Relaxed structures: amorphous SiO2/HfO2 with an oxide layer of 75% Bi and 25% Sn

Each slab has the added oxide between SiO2 below and HfO2 above. Learned potentials melted, quenched and relaxed it. DFT then relaxed only its middle, for up to 12 steps.

A slab (Bi6Hf24O109Si24Sn2), relaxed in r2SCAN:
165
Lattice="10.5 0 0 0 10.5 0 0 0 30" pbc="T T F"
O 8.882 0.385 5.181
O 0.942 1.291 5.274
O 3.593 0.827 5.408
O 0.524 9.231 5.403
O 6.196 0.616 5.493
O 0.556 6.672 5.635
Si 10.387 0.167 5.761
O 2.601 3.229 5.916
Si 7.65 1.052 6.026
Si 2.325 1.642 6.017
O 7.774 2.646 5.974
O 9.667 4.363 6.132
O 2.803 8.039 6.14
O 5.389 7.23 6.323
Si 1.197 8.036 6.256
Si 4.857 0.524 6.391
O 7.023 5.058 6.397
O 4.294 5.002 6.728
Si 0.125 5.529 6.702
Si 8.195 3.984 6.753
Si 5.708 5.776 6.984
Si 4.173 8.086 7
Si 2.924 4.26 7.131
O 4.696 9.592 7.093
O 10.269 0.291 7.371
O 1.544 5.079 7.362
O 7.701 0.554 7.579
O 2.305 1.253 7.62
O 4.858 1.587 7.649
O 9.619 6.216 7.795
O 0.794 8.129 7.853
O 8.339 3.732 8.35
O 8.791 8.791 8.275
Si 8.999 10.402 8.281
Si 3.509 1.893 8.527
O 3.242 3.494 8.536
O 3.883 7.493 8.494
Si 9.894 7.629 8.532
O 5.988 5.991 8.572
Si 4.965 6.843 9.525
O 8.967 0.372 9.801
Si 8.498 4.492 9.849
O 3.804 1.254 9.947
O 10.098 4.67 10.147
O 10.287 7.3 10.102
O 7.938 6.039 10.184
O 5.99 7.899 10.178
O 6.314 0.271 10.658
O 4.242 6.067 10.724
O 7.886 3.416 10.931
Si 0.187 5.952 10.978
Si 7.304 7.378 10.983
Si 7.899 10.437 10.964
Si 4.867 0.84 11.123
O 8.095 8.827 11.145
O 1.774 5.841 11.159
Sn 1.731 1.207 11.867
Si 3.129 6.366 11.897
O 5.075 2.176 12.007
O 3.847 10.411 11.963
O 8.411 0.992 12.098
Si 8.294 2.618 12.312
O 2.982 7.914 12.304
O 6.939 6.789 12.42
O 10.081 5.907 12.504
O 9.689 3.302 12.829
O 3.476 5.484 13.207
O 2.712 2.33 13.253
O 1.5 10.184 13.348
Si 4.319 2.332 13.46
O 7.288 2.671 13.562
Si 9.732 4.758 13.639
Sn 3.738 9.242 13.602
O 5.727 9.073 13.752
O 8.668 9.207 13.889
O 8.262 5.118 14.227
O 4.661 0.971 14.349
O 4.879 3.598 14.253
Bi 7.124 7.473 14.334
Bi 0.067 9.225 14.412
Si 4.04 5.675 14.727
O 0.193 4.564 14.922
Bi 6.615 0.352 14.995
Hf 6.746 3.988 14.995
O 5.694 5.761 14.967
O 3.774 7.287 15.065
O 0.651 7.456 15.076
O 3.035 9.702 15.459
O 3.335 4.839 15.919
O 6.649 2.428 16.207
Bi 2.203 1.499 16.297
O 10.283 9.768 16.386
O 0.091 2.039 16.519
O 5.681 9.479 16.494
Hf 3.914 8.371 16.762
Bi 10.115 4.129 16.951
O 7.773 4.817 16.994
Bi 0.19 7.677 17.29
O 4.696 6.612 17.736
O 2.081 8.456 17.675
O 7.873 0.45 17.76
O 2.517 2.981 17.871
Hf 3.512 4.818 17.889
Hf 9.895 0.638 18.043
O 1.619 0.5 18.082
O 1.717 5.774 18.142
O 7.431 7.839 18.114
Hf 6.812 2.536 18.226
Hf 6.573 5.968 18.225
O 5.483 4.172 18.301
O 8.97 2.644 18.474
Hf 6.265 9.896 18.459
O 5.497 1.172 18.608
O 4.273 9.237 18.67
O 9.957 9.28 18.995
Hf 2.489 9.546 19.444
O 10.102 6.707 19.738
Hf 1.912 2.452 19.803
Hf 8.559 7.959 19.831
O 0.142 1.369 19.926
O 3.009 4.356 19.996
O 3.076 0.852 20.135
Hf 1.333 5.85 20.119
O 7.156 6.189 20.124
O 7.194 2.749 20.243
O 0.395 3.962 20.191
O 2.522 7.662 20.234
O 7.187 9.516 20.253
Hf 9.256 2.743 20.55
O 4.756 6.087 21.439
O 4.756 9.531 21.427
O 4.766 2.569 21.477
O 8.387 1.12 21.8
O 8.379 4.222 21.826
O 2.285 2.586 21.922
O 8.247 7.826 21.862
O 2.33 9.592 21.949
Hf 3.853 0.805 22.034
Hf 3.851 4.313 21.976
O 2.269 5.948 21.997
Hf 3.751 7.814 21.965
Hf 6.717 2.575 22.235
Hf 6.717 6.078 22.235
Hf 6.717 9.576 22.238
O 5.827 0.826 22.86
O 10.302 2.566 22.892
O 5.829 4.326 22.853
O 10.301 6.071 22.894
O 5.826 7.826 22.862
O 10.301 9.57 22.903
Hf 9.239 0.824 23.608
Hf 9.241 4.324 23.595
Hf 9.239 7.824 23.604
O 2.879 0.822 23.781
Hf 1.553 2.571 23.828
O 2.881 4.326 23.78
Hf 1.554 6.072 23.83
O 2.883 7.824 23.791
Hf 1.554 9.57 23.834
O 8.025 2.574 23.954
O 8.023 6.068 23.95
O 8.022 9.57 23.961
O 0.514 0.824 24.677
O 0.514 4.319 24.668
O 0.513 7.818 24.675

A slab (Bi6Hf24O109Si24Sn2), relaxed in r2SCAN:
165
Lattice="10.5 0 0 0 10.5 0 0 0 30" pbc="T T F"
O 8.595 2.858 5.385
O 10.207 0.818 5.649
O 0.786 3.398 5.561
O 5.875 2.416 5.707
O 2.65 5.409 5.724
O 3.262 2.797 5.86
O 3.583 8.041 5.933
O 1.741 9.798 5.926
Si 10.053 2.413 5.987
O 4.184 0.282 6.146
Si 7.246 3.088 6.286
Si 2.167 3.931 6.265
O 9.866 8.601 6.344
Si 4.482 1.883 6.391
O 5.073 6.066 6.497
Si 3.532 6.531 6.537
O 7.477 7.368 6.535
Si 3.209 9.513 6.521
Si 0.245 10.005 6.46
O 7.181 4.684 6.569
Si 6.567 6.095 7.072
Si 8.673 8.107 7.368
O 10.048 2.59 7.597
O 7.49 2.323 7.695
O 2.063 4.099 7.899
O 4.572 2.184 7.98
O 0.291 10.341 8.05
O 2.935 6.519 8.058
O 3.147 9.309 8.123
O 8.343 9.506 8.162
Si 8.811 2.454 8.617
O 8.938 7.068 8.637
O 6.499 6.269 8.693
Si 2.335 5.307 8.97
Si 9.527 10.202 9.059
O 4.903 0.146 9.54
O 9.014 1.145 9.539
Si 4.98 1.752 9.491
O 8.933 3.714 9.594
Si 3.663 9.613 9.61
Si 7.685 6.736 9.677
O 1.007 5.777 9.77
O 3.488 5.053 10.081
O 6.425 2.113 10.181
O 4.277 8.313 10.325
O 9.888 9.335 10.338
O 3.886 2.381 10.508
O 6.921 7.913 10.469
O 2.438 10.174 10.501
O 8.048 5.698 10.849
Si 8.799 4.288 11.092
Si 5.513 7.921 11.295
Si 0.722 5.956 11.369
Si 3.656 5.51 11.639
Si 6.859 2.01 11.771
O 10.238 4.694 11.767
O 0.01 7.328 11.794
O 4.924 6.501 11.874
Si 9.965 8.85 11.869
O 7.941 3.231 11.988
Si 3.991 2.636 12.116
O 2.172 6.015 12.11
O 7.477 0.618 12.288
Sn 2.213 0.035 12.395
O 3.934 4.19 12.51
O 5.869 8.981 12.452
O 5.468 2.16 12.61
O 8.547 8.789 12.606
O 0.421 9.859 12.716
O 2.724 1.88 12.781
Si 7.238 9.668 13.044
O 3.348 9.597 13.607
O 7.169 9.689 14.623
Si 3.309 9.649 15.241
Bi 0.923 4.91 15.668
Bi 10.179 8.243 15.65
O 3.038 0.635 15.8
O 2.205 8.578 15.786
O 4.648 8.859 15.765
O 3.034 5.57 15.883
O 8.231 7.438 16.028
O 9.283 3.863 16.254
Bi 7.543 4.965 16.359
Hf 6.695 8.678 16.381
Sn 3.559 7.237 16.736
O 9.88 9.989 16.719
Bi 8.309 1.566 16.81
Bi 3.49 2.422 16.84
O 1.462 3.282 16.846
O 0.503 6.601 16.917
O 6.609 3.102 17.013
O 6.649 0.003 17.119
O 5.605 6.941 17.059
O 2.64 7.833 18.413
Bi 0.873 10.249 18.491
O 2.474 1.773 18.559
O 7.518 5.16 18.555
O 7.463 8.48 18.605
O 10.177 1.687 18.653
O 5.024 1.564 18.833
O 2.264 4.977 18.805
O 7.613 1.548 18.853
O 10.24 4.938 18.909
O 5.008 4.969 18.93
O 10.337 8.348 18.914
O 5.029 8.64 18.965
Hf 1.045 3.313 19.084
Hf 6.26 3.3 19.125
Hf 0.979 6.621 19.1
Hf 6.179 6.801 19.133
Hf 6.288 10.292 19.182
O 2.523 10.192 20.241
Hf 3.553 8.472 20.344
Hf 8.879 8.493 20.306
Hf 3.614 1.468 20.358
Hf 8.986 1.513 20.385
Hf 3.566 4.985 20.386
Hf 8.853 5.05 20.352
O 7.708 3.364 20.523
O 7.692 6.775 20.532
O 2.425 3.207 20.618
O 7.74 10.215 20.566
O 2.393 6.766 20.654
O 10.233 10.329 20.675
O 4.972 3.226 20.806
O 10.252 3.203 20.799
O 10.209 6.707 20.814
O 4.955 6.761 20.783
O 4.999 10.361 20.843
O 3.842 1.509 22.472
O 9.093 1.515 22.466
O 3.838 5.013 22.47
O 9.087 5.015 22.467
O 3.841 8.513 22.473
O 9.09 8.506 22.47
O 1.118 1.508 22.668
O 6.37 1.509 22.659
O 1.116 5.009 22.672
O 6.366 5.009 22.66
O 1.118 8.503 22.671
O 6.367 8.51 22.661
Hf 5.252 6.759 22.95
Hf 0.003 3.258 22.954
Hf 5.252 3.258 22.951
Hf 0.002 6.756 22.96
Hf 0.005 10.256 22.953
Hf 5.251 10.26 22.954
Hf 7.839 1.509 24.049
Hf 2.589 1.506 24.057
Hf 2.59 5.007 24.058
Hf 7.836 5.008 24.051
Hf 2.589 8.505 24.06
Hf 7.837 8.508 24.052
O 3.882 3.258 24.424
O 9.13 3.261 24.422
O 3.885 6.759 24.426
O 9.131 6.758 24.431
O 3.883 10.261 24.429
O 9.131 10.262 24.42
O 1.441 3.257 24.484
O 6.689 3.259 24.477
O 1.442 6.756 24.49
O 6.69 6.759 24.475
O 1.44 10.255 24.483
O 6.69 10.259 24.478

A slab (Bi6Hf24O109Si24Sn2), relaxed in r2SCAN:
165
Lattice="10.5 0 0 0 10.5 0 0 0 30" pbc="T T F"
O 2.804 2.815 5.481
O 8.186 3.61 5.463
O 5.684 2.677 5.629
O 4.209 0.537 5.692
O 9.304 6.249 5.719
O 7.726 0.898 5.847
O 0.268 4.088 5.803
O 0.856 7.983 5.904
Si 4.201 2.12 6.054
Si 7.235 2.443 6.137
Si 9.264 4.665 6.136
O 8.827 8.846 6.146
O 6.186 9.282 6.125
O 3.549 8.567 6.212
Si 1.425 3.113 6.373
Si 9.853 7.605 6.455
Si 4.667 9.713 6.513
Si 7.643 9.903 6.538
O 0.707 1.694 6.767
Si 2.077 8.446 6.888
O 1.689 9.894 7.492
O 4.124 2.274 7.66
O 8.797 4.752 7.691
O 7.365 2.613 7.76
O 1.978 3.761 7.758
Si 0.971 0.713 8.05
O 2.145 7.383 8.12
O 10.065 7.369 8.082
O 4.688 10.034 8.102
O 7.71 10.076 8.149
Si 2.926 2.761 8.627
Si 7.881 3.848 8.677
O 10.11 0.345 8.813
O 1.993 1.491 9.057
Si 0.854 7.152 9.085
Si 8.582 0.832 9.174
O 8.736 2.555 9.476
O 6.813 4.558 9.585
Si 4.724 10.001 9.687
O 3.534 3.61 9.828
O 0.97 5.718 9.825
O 4.794 1.018 10.271
O 0.673 8.246 10.273
O 3.391 9.323 10.345
O 5.953 9.185 10.375
O 8.09 0.438 10.68
O 6.415 6.707 10.802
Si 6.529 5.145 11.074
Si 3.693 3.915 11.395
Si 0.963 5.29 11.399
Si 6.045 8.069 11.546
O 10.31 4.201 11.599
O 5.111 4.643 11.647
Si 4.722 1.277 11.885
O 2.423 4.772 11.872
Si 0.62 8.145 11.891
Si 3.45 9.125 11.969
Si 7.802 1.132 12.126
O 7.735 4.787 12.065
O 3.752 2.52 12.202
O 6.244 1.575 12.341
O 0.628 6.585 12.305
O 4.569 7.969 12.269
O 8.723 2.393 12.456
O 1.967 8.827 12.492
O 9.814 8.842 12.483
Si 9.05 3.968 12.605
O 7.181 8.306 12.648
O 4.062 10.49 12.612
O 8.14 0.098 13.313
Si 8.458 8.999 13.383
O 9.402 4.367 14.097
Bi 0.699 0.947 14.467
O 8.642 8.558 14.883
O 2.065 10.128 15.132
O 4.282 2.578 15.309
O 1.19 2.761 15.58
Bi 6.247 2.902 15.6
Bi 5.308 6.592 15.782
O 9.713 0.881 15.973
Bi 9.766 3.597 16.105
O 3.234 4.998 16.242
O 3.494 7.726 16.186
Bi 8.167 9.896 16.619
Sn 1.964 6.444 16.652
O 6.429 1.238 16.846
Sn 3.002 3.01 16.76
O 6.014 4.716 16.821
O 0.412 5.166 16.871
O 6.188 8.082 16.886
Hf 2.708 9.607 16.932
O 1.044 8.2 16.958
O 2.703 1.1 17.274
O 4.434 2.994 18.511
O 1.88 3.33 18.481
O 4.25 9.631 18.494
O 9.489 9.612 18.534
O 9.7 3.28 18.646
Bi 0.616 1.278 18.707
O 6.998 3.007 18.75
O 1.854 6.437 18.689
O 4.529 6.438 18.726
O 1.695 9.805 18.741
O 7.038 6.429 18.774
O 6.868 9.979 18.771
Hf 5.907 1.304 18.913
O 9.792 6.486 18.896
Hf 5.905 4.756 18.977
Hf 5.846 8.143 18.953
Hf 0.516 4.809 19.127
Hf 0.495 8.152 19.085
Hf 3.201 3.017 20.218
Hf 3.182 9.928 20.249
O 2.09 1.293 20.307
Hf 8.433 2.985 20.26
Hf 3.233 6.462 20.285
Hf 8.368 6.47 20.319
Hf 8.375 9.96 20.276
O 7.293 1.244 20.447
O 7.302 4.702 20.542
O 2.036 8.158 20.512
O 7.276 8.22 20.497
O 4.588 1.169 20.565
O 9.801 1.185 20.608
O 2.044 4.724 20.551
O 4.603 4.655 20.657
O 4.576 8.233 20.693
O 9.826 4.697 20.773
O 9.811 8.299 20.757
O 3.448 2.955 22.374
O 8.699 2.963 22.377
O 3.454 6.461 22.373
O 8.702 6.46 22.379
O 3.452 9.967 22.378
O 8.703 9.96 22.378
O 0.727 2.961 22.573
O 5.977 2.958 22.571
O 0.729 6.459 22.567
O 5.98 6.461 22.575
O 0.729 9.96 22.575
O 5.981 9.961 22.569
Hf 4.862 1.209 22.861
Hf 10.115 1.21 22.861
Hf 4.866 4.71 22.857
Hf 10.113 4.71 22.862
Hf 4.867 8.211 22.859
Hf 10.115 8.209 22.862
Hf 2.2 2.959 23.961
Hf 7.448 2.959 23.961
Hf 2.201 6.458 23.956
Hf 7.452 6.459 23.965
Hf 2.201 9.96 23.963
Hf 7.45 9.96 23.961
O 3.494 1.211 24.337
O 8.742 1.212 24.332
O 3.495 4.709 24.327
O 8.745 4.712 24.337
O 3.495 8.212 24.329
O 8.745 8.21 24.335
O 1.052 1.21 24.389
O 6.301 1.209 24.388
O 1.054 4.712 24.387
O 6.303 4.71 24.386
O 1.054 8.207 24.388
O 6.304 8.213 24.389

A slab (Bi6Hf24O109Si24Sn2), relaxed in r2SCAN:
165
Lattice="10.5 0 0 0 10.5 0 0 0 30" pbc="T T F"
O 7.322 1.73 5.463
O 6.641 9.567 5.543
O 9.236 10.458 5.572
O 7.495 7.1 5.729
O 0.609 8.67 5.688
O 7.77 4.581 5.781
O 1.306 0.767 5.932
Si 7.697 0.242 6.016
O 10.034 6.24 5.995
O 4.83 7.526 6.131
O 2.22 6.694 6.189
Si 0.179 10.134 6.227
Si 6.352 8.117 6.275
O 3.028 2.708 6.402
Si 7.357 3.101 6.37
Si 8.454 5.959 6.371
O 4.219 4.967 6.491
Si 0.727 7.261 6.489
Si 3.73 6.478 6.755
O 5.844 3.1 6.987
Si 1.938 1.7 7.104
Si 4.263 3.494 7.158
O 8.655 2.882 7.298
O 7.672 0.173 7.65
O 0.671 2.4 7.905
O 6.643 8.289 7.858
O 0.143 10.117 7.857
O 8.443 6.073 8.005
O 0.541 7.594 8.089
O 2.887 0.908 8.19
O 3.634 6.554 8.353
Si 9.725 2.888 8.486
Si 7.491 9.409 8.659
O 3.903 3.24 8.751
Si 0.024 8.908 8.938
O 10.012 4.357 9.121
O 8.922 8.767 9.17
Si 9.151 5.664 9.445
Si 2.442 10.494 9.473
O 9.038 1.881 9.649
O 3.376 9.186 9.602
O 5.936 5.917 9.775
Si 4.388 6.331 9.775
O 7.039 10.299 9.944
O 1.008 9.736 9.959
O 10.193 6.689 10.199
Si 3.717 3.601 10.345
O 3.477 5.185 10.393
Si 8.112 0.901 10.6
O 8.141 5.269 10.648
O 2.888 0.982 10.654
O 5.113 3.167 11.03
O 4.433 7.446 10.965
Si 3.203 8.456 11.064
Si 6.84 6.125 11.153
O 1.878 7.582 11.253
O 7.266 7.7 11.254
O 2.51 3.28 11.414
O 9.099 10.466 11.496
O 7.127 1.712 11.59
Si 0.546 6.763 11.601
Si 3.09 0.61 12.214
Si 5.734 2.269 12.212
O 0.976 5.341 12.199
Sn 8.563 8.757 12.252
O 3.35 9.498 12.282
O 6.291 5.557 12.55
O 10.091 7.579 12.618
O 4.505 1.271 12.698
Si 2.163 4.313 12.66
O 1.712 0.922 12.962
O 3.471 4.965 13.33
O 6.226 2.928 13.605
O 9.702 2.006 13.764
O 1.456 3.384 13.78
Si 0.81 1.885 13.935
Bi 8.256 3.672 14.019
O 8.05 9.019 14.11
Bi 5.043 6.049 14.31
O 7.451 6.159 15.249
O 1.233 1.396 15.407
Sn 8.665 7.695 15.448
Bi 4.337 2.639 15.481
O 0.042 7.214 15.658
O 7.65 3.084 15.895
O 5.039 4.611 15.933
Bi 7.602 0.913 16.497
O 0.306 4.447 16.493
O 3.013 6.206 16.504
Hf 0.835 2.622 16.921
O 5.321 1.598 16.994
Hf 1.101 6.18 16.966
O 8.42 8.817 17.05
O 9.51 1.757 17.216
O 2.989 2.992 17.168
Bi 7.719 4.824 17.565
Hf 4.012 5.091 18.019
Bi 3.727 8.755 18.243
O 2.443 0.27 18.37
O 5.887 4.106 18.455
O 0.125 7.167 18.529
O 7.597 0.59 18.575
O 4.935 6.805 18.735
Hf 3.907 1.627 18.814
O 0.618 2.873 18.87
O 2.232 5.802 18.861
Hf 9.159 8.536 18.902
O 4.992 10.291 18.921
O 7.879 6.633 18.999
O 10.222 10.311 19.029
Hf 9.283 1.71 19.342
O 8.338 3.584 19.253
O 3.494 3.66 19.515
O 2.523 8.551 19.956
O 7.745 8.813 20.248
Hf 1.385 10.373 20.218
Hf 6.63 3.335 20.347
Hf 1.227 6.879 20.281
Hf 6.371 7.026 20.271
Hf 6.543 10.445 20.301
Hf 1.706 3.327 20.435
O 2.664 1.482 20.506
O 5.323 1.776 20.509
O 7.839 1.597 20.788
O 0.084 8.529 20.796
O 0.174 1.6 20.887
O 0.515 5.066 20.852
O 5.783 5.147 20.877
O 5.354 8.666 20.868
O 1.367 3.372 22.471
O 6.615 3.377 22.464
O 1.368 6.878 22.47
O 6.616 6.873 22.462
O 1.368 10.374 22.474
O 6.617 10.374 22.464
O 4.086 3.375 22.656
O 9.341 3.376 22.664
O 4.09 6.875 22.664
O 9.339 6.878 22.659
O 4.089 10.378 22.657
O 9.342 10.375 22.664
Hf 5.206 1.627 22.943
Hf 5.203 5.125 22.946
Hf 10.453 5.128 22.949
Hf 5.206 8.627 22.944
Hf 10.457 1.626 22.956
Hf 10.458 8.625 22.955
Hf 7.867 6.875 24.049
Hf 2.619 3.373 24.054
Hf 7.867 3.375 24.05
Hf 2.619 6.875 24.055
Hf 2.624 10.374 24.055
Hf 7.87 10.374 24.05
O 1.325 1.626 24.432
O 6.573 1.628 24.417
O 1.322 5.129 24.422
O 6.569 5.126 24.421
O 1.327 8.624 24.43
O 6.574 8.626 24.418
O 3.769 1.625 24.473
O 9.014 1.625 24.477
O 3.764 5.121 24.474
O 9.012 5.128 24.473
O 3.77 8.628 24.473
O 9.016 8.623 24.477

A slab (Bi6Hf24O109Si24Sn2), relaxed in r2SCAN:
165
Lattice="10.5 0 0 0 10.5 0 0 0 30" pbc="T T F"
O 2.17 0.05 5.513
O 4.675 0.869 5.538
O 9.89 1.242 5.472
O 7.197 1.579 5.715
O 4.207 8.718 5.874
O 5.341 3.475 5.993
Si 3.661 10.243 6.143
Si 0.76 0.581 6.165
Si 5.706 1.906 6.258
O 4.379 6.017 6.252
O 2.787 3.875 6.354
Si 8.631 1.666 6.465
Si 4.265 4.461 6.707
Si 4.683 7.5 6.865
O 0.191 9.733 6.872
O 0.354 4.46 7.023
O 1.183 1.843 7.09
O 8.65 3.185 7.054
O 6.298 7.531 7.126
Si 1.56 3.396 7.302
O 8.454 5.859 7.429
O 8.646 0.603 7.708
Si 9.352 4.511 7.658
O 3.704 10.429 7.768
O 5.608 1.663 7.875
Si 7.62 7.162 8.013
O 8.622 8.437 8.01
Si 9.533 9.768 8.014
O 3.813 7.754 8.22
O 4.452 4.374 8.331
Si 4.726 0.668 8.798
O 2.054 3.38 8.847
O 9.582 4.357 9.254
O 2.428 5.876 9.343
Si 3.154 4.422 9.388
O 10.309 9.831 9.393
O 6.998 6.842 9.478
Si 3.135 7.304 9.576
O 5.82 10.149 9.624
O 2.164 8.494 9.994
O 4.144 1.52 10.078
Si 0.743 9.1 10.49
O 10.07 2.171 10.586
O 4.375 7.041 10.575
Si 9.692 3.744 10.724
Si 5.965 6.922 10.736
O 3.441 4.056 10.924
O 10.454 7.883 11.13
Si 6.318 9.902 11.199
O 6.095 2.81 11.412
O 1.152 10.402 11.364
O 8.319 4.015 11.539
O 0.275 4.631 11.539
O 6.221 5.559 11.538
O 6.368 8.299 11.513
Si 4.857 1.77 11.562
Si 0.411 1.311 11.696
O 7.748 10.395 11.799
Si 6.801 4.127 12.041
O 5.257 0.281 12.072
O 1.619 2.289 12.059
Si 2.767 3.379 12.252
Bi 9.034 7.067 12.417
O 9.863 0.941 12.837
O 3.983 2.429 12.768
O 2.228 4.528 13.244
Si 0.589 4.749 13.171
Si 8.671 10.405 13.187
O 9.229 8.875 13.423
O 0.154 6.275 13.536
O 6.696 4.252 13.656
O 10.326 3.587 13.928
Bi 1.294 8.601 14.238
O 8.116 0.391 14.614
O 5.375 6.414 14.643
Si 6.647 5.468 14.81
O 8.123 6.168 14.788
O 3.179 8.376 15.215
O 0.684 10.312 15.209
Bi 9.063 3.404 15.644
O 0.64 7.724 15.994
Bi 4.163 10.339 16.001
Bi 4.478 3.366 16.124
O 6.403 4.697 16.238
O 3.12 5.289 16.218
Hf 4.203 7.01 16.205
Sn 9.413 10.387 16.179
Sn 9.432 6.78 16.337
O 10.351 4.984 16.358
O 8.469 8.574 16.407
O 5.474 8.772 16.377
O 5.562 1.473 16.591
O 9.963 1.791 16.551
O 2.87 3.231 17.648
Hf 1.701 5.108 17.75
O 7.987 0.092 17.761
O 3.018 9.961 17.81
O 8.05 6.549 17.855
O 2.812 7.082 17.901
Hf 6.933 8.685 17.885
O 5.413 6.743 18.009
O 10.491 9.965 18.015
Bi 1.325 1.602 18.097
O 7.929 3.342 18.097
O 5.318 3.449 18.185
O 0.227 6.764 18.247
O 0.442 3.545 18.421
Hf 6.619 1.615 18.461
Hf 6.681 5.043 18.466
Hf 1.395 8.5 18.454
O 5.696 10.236 18.538
O 2.803 5.066 19.503
O 8.095 8.567 19.566
O 2.9 1.512 19.726
Hf 3.886 3.296 19.681
Hf 9.339 3.366 19.686
Hf 9.293 6.73 19.742
Hf 4.051 6.866 19.677
Hf 4.057 10.22 19.7
Hf 9.213 10.328 19.668
O 8.088 1.522 19.9
O 8.025 5.083 19.947
O 2.754 8.584 19.948
O 0.08 1.481 20.032
O 5.363 1.698 20.111
O 5.324 5.119 20.115
O 0.103 8.548 20.14
O 5.276 8.44 20.17
O 10.482 5.114 20.253
O 4.168 3.307 21.801
O 9.419 3.301 21.797
O 4.161 6.816 21.805
O 9.413 6.811 21.798
O 4.159 10.314 21.802
O 9.41 10.312 21.796
O 1.447 3.308 21.99
O 6.696 3.309 21.989
O 1.439 6.811 21.997
O 6.688 6.812 21.999
O 1.437 10.312 21.996
O 6.687 10.31 21.998
Hf 0.325 1.56 22.282
Hf 5.575 1.561 22.285
Hf 0.33 5.056 22.28
Hf 5.579 5.058 22.286
Hf 0.324 8.562 22.282
Hf 5.573 8.562 22.29
Hf 2.912 3.309 23.384
Hf 8.164 3.306 23.381
Hf 2.91 6.811 23.387
Hf 8.163 6.809 23.383
Hf 2.908 10.312 23.387
Hf 8.16 10.309 23.383
O 9.458 5.055 23.749
O 1.761 1.564 23.811
O 4.203 1.561 23.759
O 7.013 1.562 23.811
O 9.453 1.556 23.756
O 1.767 5.058 23.81
O 4.207 5.06 23.755
O 7.019 5.057 23.81
O 1.761 8.561 23.81
O 4.202 8.566 23.762
O 7.014 8.56 23.813
O 9.454 8.561 23.753
